Relaxed structures from a DFT study of the reaction Si-N + NH3 → Si-NH2 + H-N of one molecule with one Si-N bond in amorphous SiOCN with 11% H (modelled as Si40O40N18C10H14)

They can include metastable forms, forms that only their symmetry keeps from distorting, and reference structures, such as a clean host or a free molecule. Many lattices were held, and may come from another functional. Learned potentials proposed many of the starting structures, and made any amorphous part.

A cell of the film after the reaction (10 C, 17 H, 19 N, 40 O and 40 Si atoms), relaxed in r2SCAN+rVV10:
126
Lattice="11.2097 -0.1051 0.1623 -0.1026 11.5566 -0.0833 0.1609 -0.0828 11.475" pbc="T T T"
Si 4.485 4.368 0.063
Si 5.215 7.088 0.084
H 6.279 1.752 0.168
O 10.405 9.04 0.205
O 10.957 1.066 0.443
Si 3.497 9.298 0.421
Si 0.597 9.873 0.351
C 6.093 0.709 0.46
Si 8.276 7.182 0.488
N 1.887 8.756 0.546
C 6.736 6.157 0.659
Si 4.284 0.617 0.925
N 8.545 10.548 0.945
O 4.575 8.238 1.027
H 11.134 3.669 1.091
O 8.582 1.64 1.336
O 3.779 10.659 1.279
H 1.702 8.164 1.356
Si 7.627 0.279 1.475
Si 10.184 1.64 1.72
H 8.556 9.848 1.685
N 4.869 4.256 1.81
N 11.035 3.124 1.945
O 0.433 10.393 1.919
O 8.883 7.233 1.969
O 3.997 1.735 2.128
Si 6.167 5.359 2.205
N 7.634 4.655 2.779
O 7.199 11.436 2.933
Si 4.49 3.055 3.035
Si 8.754 5.979 2.993
N 10.421 0.748 3.15
O 10.162 5.273 3.136
Si 11.138 4.011 3.375
O 5.79 6.481 3.36
Si 10.779 10.708 3.386
H 0.688 7.951 3.619
O 6.793 8.944 3.566
O 5.948 2.823 3.772
O 1.146 5.021 3.785
N 9.397 9.705 3.826
Si 7.7 10.243 3.895
O 8.399 2.112 3.973
Si 7.445 3.414 3.958
Si 6.665 7.502 4.301
H 2.378 3.056 4.434
Si 9.857 1.636 4.472
C 8.414 6.893 4.491
O 10.784 2.969 4.585
C 3.417 3.342 4.645
C 0.259 7.742 4.609
O 0.511 10.884 4.618
Si 9.656 8.255 4.814
Si 0.624 5.952 5.082
H 3.812 2.48 5.215
H 0.802 8.405 5.3
O 7.334 10.801 5.379
N 7.901 4.095 5.455
Si 8.729 5.597 5.704
O 5.93 7.791 5.703
N 9.812 0.617 5.849
O 4.167 5.992 5.929
Si 0.123 -0.022 6.127
Si 3.217 4.676 6.067
N 10.403 5.322 6.076
O 1.791 5.52 6.133
O 9.239 8.699 6.338
Si 8.279 0.192 6.454
O 0.91 1.293 6.661
O 7.495 1.595 6.705
Si 4.904 7.168 6.776
Si 7.855 3.18 6.899
O 7.989 6.167 6.996
O 0.134 10.458 7.263
O 3.416 3.897 7.529
O 4.198 8.42 7.52
H 3.425 11.314 7.483
Si 10.603 4.555 7.599
O 0.692 3.713 7.703
O 8.473 10.817 7.675
N 9.288 3.463 7.821
H 1.671 7.661 7.77
Si 8.74 9.164 7.797
N 6.655 3.875 7.892
O 5.559 6.31 7.964
Si 0.774 2.136 8.063
Si 6.964 5.55 8.07
O 7.254 8.686 8.315
N 3.309 10.884 8.392
C 1.728 8.338 8.629
Si 3.367 9.201 8.699
Si 0.344 9.551 8.68
O 10.659 5.72 8.754
N 2.209 1.745 8.888
O 4.887 2.123 8.915
Si 3.444 2.949 8.885
C 9.876 8.662 9.141
H 8.994 11.203 9.129
Si 6.282 2.875 9.226
N 10.633 1.717 9.32
O 7.676 1.958 9.417
Si 9.168 2.724 9.39
C 7.847 6.151 9.493
Si 9.648 6.761 9.507
H 1.587 7.723 9.531
Si 2.622 0.248 9.703
Si 7.102 7.811 9.674
O 5.569 7.693 10.11
C 0.92 10.817 10.099
N 9.205 11.204 10.149
O 3.808 9.425 10.286
Si 10.92 0.435 10.438
H 8.589 0.268 10.617
C 3.182 3.64 10.623
N 6.095 3.88 10.602
H 2.501 4.5 10.608
N 8.939 3.815 10.721
Si 7.498 4.881 10.806
H 9.753 4.397 10.928
H 6.312 0.046 10.997
Si 9.201 9.569 10.963
O 3.479 0.72 11.052
H 2.655 2.817 11.106
N 7.9 8.45 11.071
O 9.765 6.478 11.151
O 4.256 5.868 11.385

A cell of the film with the gas or its products, at a minimum along the reaction's path (10 C, 17 H, 19 N, 40 O and 40 Si atoms), relaxed in r2SCAN+rVV10:
126
Lattice="11.2097 -0.1051 0.1623 -0.1026 11.5566 -0.0833 0.1609 -0.0828 11.475" pbc="T T T"
O 4.024 5.973 0.089
H 6.242 1.849 0.276
Si 4.415 4.394 0.253
Si 5.141 7.104 0.288
C 6.134 0.768 0.463
Si 0.531 9.871 0.542
O 11.191 1.2 0.609
O 10.263 9.094 0.553
Si 3.439 9.307 0.589
Si 8.219 7.244 0.704
N 1.825 8.755 0.718
C 6.683 6.203 0.844
Si 7.905 0.364 1.047
Si 4.326 0.614 1.053
H 0.252 3.783 1.141
O 4.485 8.235 1.237
O 8.788 1.715 1.411
O 3.813 10.661 1.43
H 1.659 8.176 1.543
Si 10.375 1.72 1.883
N 0.005 3.295 1.999
N 4.838 4.285 1.998
O 0.496 10.45 2.096
O 8.86 7.23 2.163
O 4.054 1.726 2.278
O 7.767 10.975 2.3
Si 6.139 5.389 2.392
N 7.61 4.675 2.947
Si 4.482 3.058 3.208
Si 8.738 5.986 3.187
N 10.478 0.774 3.299
O 10.148 5.283 3.315
Si 11.171 4.074 3.587
O 5.782 6.513 3.551
Si 10.866 10.742 3.582
O 6.863 8.95 3.669
Si 7.888 10.205 3.717
O 5.938 2.819 3.941
O 8.393 2.111 4.049
O 1.139 5.096 4.043
H 0.737 7.982 3.962
N 9.533 9.667 3.983
Si 7.436 3.415 4.109
Si 6.666 7.55 4.469
Si 9.852 1.665 4.595
H 2.363 3.045 4.632
O 10.756 3.005 4.748
C 8.409 6.909 4.687
C 3.402 3.341 4.839
O 0.568 10.969 4.825
C 0.262 7.756 4.928
H 3.252 11.239 4.917
Si 9.667 8.262 5.04
O 7.399 11.081 5.031
H 4.88 0.168 5.356
H 3.795 2.482 5.417
Si 0.594 5.964 5.368
N 7.875 4.097 5.611
H 0.765 8.41 5.657
N 3.963 11.236 5.65
O 5.855 7.866 5.836
H 4.264 10.266 5.757
Si 8.692 5.597 5.891
N 9.79 0.657 5.97
O 4.103 6.014 6.115
Si 3.176 4.674 6.284
N 10.354 5.298 6.295
Si 8.199 0.24 6.41
O 1.735 5.482 6.418
Si 11.291 -0.065 6.481
O 9.16 8.706 6.54
O 7.397 1.625 6.746
O 0.805 1.347 6.936
Si 4.834 7.226 6.923
Si 7.765 3.188 7.058
O 7.93 6.17 7.171
O 0.046 10.475 7.418
O 8.241 10.856 7.638
O 3.328 3.897 7.748
O 4.104 8.482 7.653
H 3.323 11.334 7.664
Si 10.499 4.53 7.829
H 1.576 7.68 7.928
Si 8.618 9.29 7.946
N 9.188 3.43 8.011
N 6.558 3.926 8.038
O 0.555 3.701 8.079
O 5.501 6.408 8.13
Si 6.879 5.603 8.243
Si 0.608 2.102 8.379
O 7.178 8.77 8.549
N 3.137 10.91 8.581
C 1.633 8.353 8.79
Si 0.29 9.613 8.841
O 10.551 5.762 8.922
Si 3.265 9.236 8.862
O 4.765 2.158 9.109
Si 3.311 2.957 9.111
N 2.063 1.766 9.178
C 9.795 8.746 9.3
Si 6.156 2.927 9.374
O 7.507 1.975 9.538
N 10.413 1.584 9.562
Si 9.015 2.659 9.573
C 7.751 6.229 9.68
Si 9.54 6.775 9.674
H 1.485 7.737 9.689
Si 2.495 0.257 9.929
Si 7.034 7.904 9.909
O 5.51 7.754 10.339
C 0.764 10.803 10.312
O 3.724 9.415 10.451
Si 10.678 0.384 10.799
N 6.001 3.945 10.751
H 6.258 0.255 10.922
C 3.095 3.646 10.862
N 8.81 3.822 10.864
H 2.398 4.494 10.869
Si 7.418 4.924 10.973
Si 9.262 9.469 10.956
H 9.663 4.309 11.142
O 3.439 0.703 11.238
N 9.053 11.165 11.175
O 9.688 6.556 11.314
N 7.86 8.572 11.334
H 2.597 2.809 11.352

A cell of the film with the gas or its products, at a minimum along the reaction's path (10 C, 17 H, 19 N, 40 O and 40 Si atoms), relaxed in r2SCAN+rVV10:
126
Lattice="11.2097 -0.1051 0.1623 -0.1026 11.5566 -0.0833 0.1609 -0.0828 11.475" pbc="T T T"
Si 4.429 4.215 0.067
Si 5.103 6.948 0.209
H 6.236 1.781 0.308
C 6.174 0.691 0.468
O 0.077 1.167 0.46
O 10.234 9.027 0.563
Si 3.418 9.148 0.613
Si 0.515 9.76 0.573
Si 8.165 7.213 0.68
C 6.668 6.127 0.797
N 1.794 8.636 0.779
Si 7.961 0.32 1.038
Si 4.372 0.477 1.072
H 0.5 3.608 1.103
O 4.436 8.029 1.209
O 8.885 1.659 1.376
O 3.877 10.505 1.411
H 1.622 8.078 1.618
Si 10.473 1.644 1.871
N 4.846 4.158 1.878
N 0.179 3.177 1.968
O 0.492 10.377 2.109
O 8.751 7.221 2.157
O 4.087 1.59 2.279
Si 6.104 5.301 2.332
O 7.817 10.929 2.289
N 7.559 4.605 2.941
O 10.082 5.154 2.949
Si 4.51 2.972 3.13
Si 8.709 5.914 3.116
N 10.507 0.724 3.303
Si 11.13 4.057 3.466
O 5.786 6.449 3.5
O 6.893 8.878 3.632
Si 10.874 10.69 3.597
Si 7.901 10.143 3.701
O 5.919 2.747 3.944
H 2.737 4.349 3.864
O 0.98 5.196 3.939
O 8.354 2.021 4.009
N 9.544 9.612 3.984
Si 7.417 3.343 4.096
H 0.808 8.019 4.052
Si 6.694 7.47 4.419
C 3.29 3.629 4.479
Si 9.829 1.635 4.555
O 10.673 3.026 4.649
H 2.533 2.843 4.656
C 8.458 6.813 4.65
O 0.563 10.927 4.847
C 0.275 7.752 4.975
Si 9.676 8.202 5.026
O 7.401 11.008 5.016
Si 0.585 5.953 5.352
N 7.92 4.004 5.598
O 5.955 7.807 5.821
H 0.711 8.389 5.758
N 9.774 0.631 5.94
Si 8.716 5.518 5.873
O 4.101 6.08 5.956
Si 3.25 4.695 6.141
H 3.229 1.731 6.278
N 10.379 5.248 6.295
O 1.762 5.409 6.317
Si 8.195 0.173 6.386
Si 11.264 -0.081 6.473
O 9.159 8.629 6.528
H 4.765 1.457 6.752
O 7.41 1.555 6.76
O 0.731 1.388 6.896
Si 4.886 7.173 6.862
N 3.801 1.496 7.086
Si 7.842 3.106 7.056
O 7.961 6.085 7.155
O 0.063 10.5 7.45
O 3.504 3.997 7.6
O 8.265 10.793 7.615
O 4.16 8.384 7.658
Si 10.555 4.496 7.833
H 1.569 7.629 7.823
H 3.548 11.322 7.836
Si 8.614 9.223 7.926
N 9.287 3.341 8.002
O 5.509 6.267 8.033
H 2.316 0.935 8.104
O 0.632 3.692 8.141
N 6.661 3.821 8.066
Si 6.904 5.514 8.222
Si 0.585 2.09 8.378
O 7.171 8.709 8.52
Si 3.638 2.618 8.567
N 3.209 10.762 8.639
C 1.626 8.265 8.712
Si 0.298 9.541 8.822
O 10.57 5.729 8.923
Si 3.286 9.084 8.856
N 2.122 1.481 8.969
O 5.047 1.884 9.133
C 9.798 8.692 9.284
Si 6.32 2.791 9.402
N 10.51 1.555 9.628
O 7.679 1.873 9.588
Si 9.124 2.634 9.606
H 1.453 7.607 9.578
C 7.757 6.178 9.654
Si 9.537 6.73 9.665
Si 7.02 7.844 9.88
Si 2.544 0.044 10.013
H 2.596 4.304 10.312
O 5.493 7.655 10.288
C 0.79 10.674 10.328
C 3.254 3.428 10.424
O 3.654 9.233 10.474
N 6.116 3.831 10.734
Si 10.731 0.291 10.814
H 6.309 0.202 10.917
H 2.661 2.663 10.926
N 8.906 3.819 10.861
Si 9.257 9.409 10.94
Si 7.471 4.867 10.958
H 9.743 4.32 11.159
N 9.091 11.107 11.157
O 3.443 0.577 11.282
O 9.657 6.532 11.313
N 7.829 8.54 11.296
O 4.178 5.716 11.423

A cell of the film after the reaction (10 C, 17 H, 19 N, 40 O and 40 Si atoms), relaxed in r2SCAN+rVV10:
126
Lattice="11.2097 -0.1051 0.1623 -0.1026 11.5566 -0.0833 0.1609 -0.0828 11.475" pbc="T T T"
Si 4.474 4.281 0.113
Si 5.139 7 0.223
H 6.22 1.776 0.27
C 6.136 0.689 0.436
O 0.007 1.229 0.395
O 10.235 9.001 0.547
Si 0.514 9.749 0.532
Si 3.437 9.2 0.562
Si 8.217 7.191 0.675
N 1.819 8.647 0.691
C 6.695 6.143 0.803
Si 7.914 0.301 1.015
Si 4.334 0.503 1.048
H 0.306 3.699 1.113
O 4.467 8.107 1.187
O 8.825 1.641 1.365
O 3.841 10.541 1.412
H 1.665 8.047 1.503
Si 10.413 1.642 1.847
N 4.866 4.182 1.9
N 0.087 3.193 1.968
O 8.864 7.157 2.131
O 0.502 10.357 2.068
O 4.07 1.627 2.254
Si 6.119 5.32 2.337
O 7.786 10.922 2.271
N 7.568 4.606 2.921
Si 4.542 2.975 3.137
Si 8.71 5.902 3.139
O 10.062 5.103 3.2
N 10.512 0.698 3.267
Si 11.167 4.002 3.536
O 5.778 6.455 3.503
O 6.885 8.881 3.607
Si 10.879 10.662 3.555
Si 7.9 10.141 3.681
O 5.975 2.687 3.89
H 2.754 4.297 3.93
O 1.049 5.155 3.934
N 9.542 9.598 3.948
O 8.451 2.066 4.006
H 0.792 7.995 4.012
Si 7.448 3.338 4.072
Si 6.678 7.488 4.417
C 3.359 3.615 4.539
Si 9.897 1.601 4.564
C 8.423 6.831 4.643
H 2.652 2.791 4.747
O 10.824 2.931 4.72
O 0.575 10.879 4.802
C 0.266 7.728 4.939
Si 9.666 8.194 5.003
O 7.428 11.014 4.997
Si 0.592 5.935 5.329
N 7.89 4.019 5.579
H 0.71 8.365 5.718
O 5.934 7.844 5.808
N 9.817 0.595 5.944
Si 8.702 5.524 5.851
O 4.069 6.125 5.999
Si 3.258 4.715 6.196
N 10.37 5.233 6.253
O 1.748 5.396 6.328
Si 8.219 0.169 6.377
Si 11.188 11.382 6.369
H 2.884 1.639 6.497
O 9.152 8.63 6.503
H 4.505 1.615 6.743
O 7.428 1.554 6.727
O 0.831 1.222 6.939
Si 4.878 7.229 6.871
Si 7.806 3.115 7.031
O 7.966 6.088 7.146
N 3.6 1.524 7.206
O 0.037 10.379 7.397
O 4.175 8.468 7.649
O 8.27 10.787 7.607
O 3.5 4.051 7.68
Si 10.536 4.467 7.784
H 1.609 7.617 7.849
H 3.442 -0.042 7.88
Si 8.623 9.215 7.911
N 9.245 3.348 7.974
O 0.59 3.607 8.032
N 6.62 3.836 8.037
O 5.519 6.322 8.032
Si 6.894 5.526 8.205
Si 0.544 2.01 8.324
O 7.183 8.707 8.517
Si 3.553 2.652 8.638
N 3.055 10.841 8.565
C 1.655 8.265 8.732
Si 3.273 9.176 8.82
Si 0.295 9.505 8.813
O 10.576 5.689 8.89
O 4.99 1.938 9.142
N 1.965 1.677 9.287
C 9.798 8.66 9.269
Si 6.279 2.828 9.388
N 10.429 1.499 9.546
O 7.623 1.886 9.56
Si 9.082 2.619 9.562
C 7.764 6.167 9.639
Si 9.548 6.704 9.632
H 1.525 7.614 9.609
Si 7.037 7.836 9.873
Si 2.464 0.064 9.984
H 1.757 2.214 10.138
O 5.508 7.673 10.283
C 0.738 10.672 10.313
O 3.712 9.341 10.425
H 2.529 4.255 10.543
C 3.295 3.463 10.56
N 6.124 3.86 10.735
Si 10.671 0.28 10.778
N 8.91 3.799 10.834
H 6.264 0.195 10.888
Si 9.259 9.387 10.925
Si 7.491 4.873 10.95
H 9.759 4.311 11.076
N 9.055 11.082 11.145
H 2.899 2.641 11.161
O 3.391 0.572 11.263
O 9.685 6.498 11.277
N 7.849 8.511 11.299
O 4.204 5.772 11.473
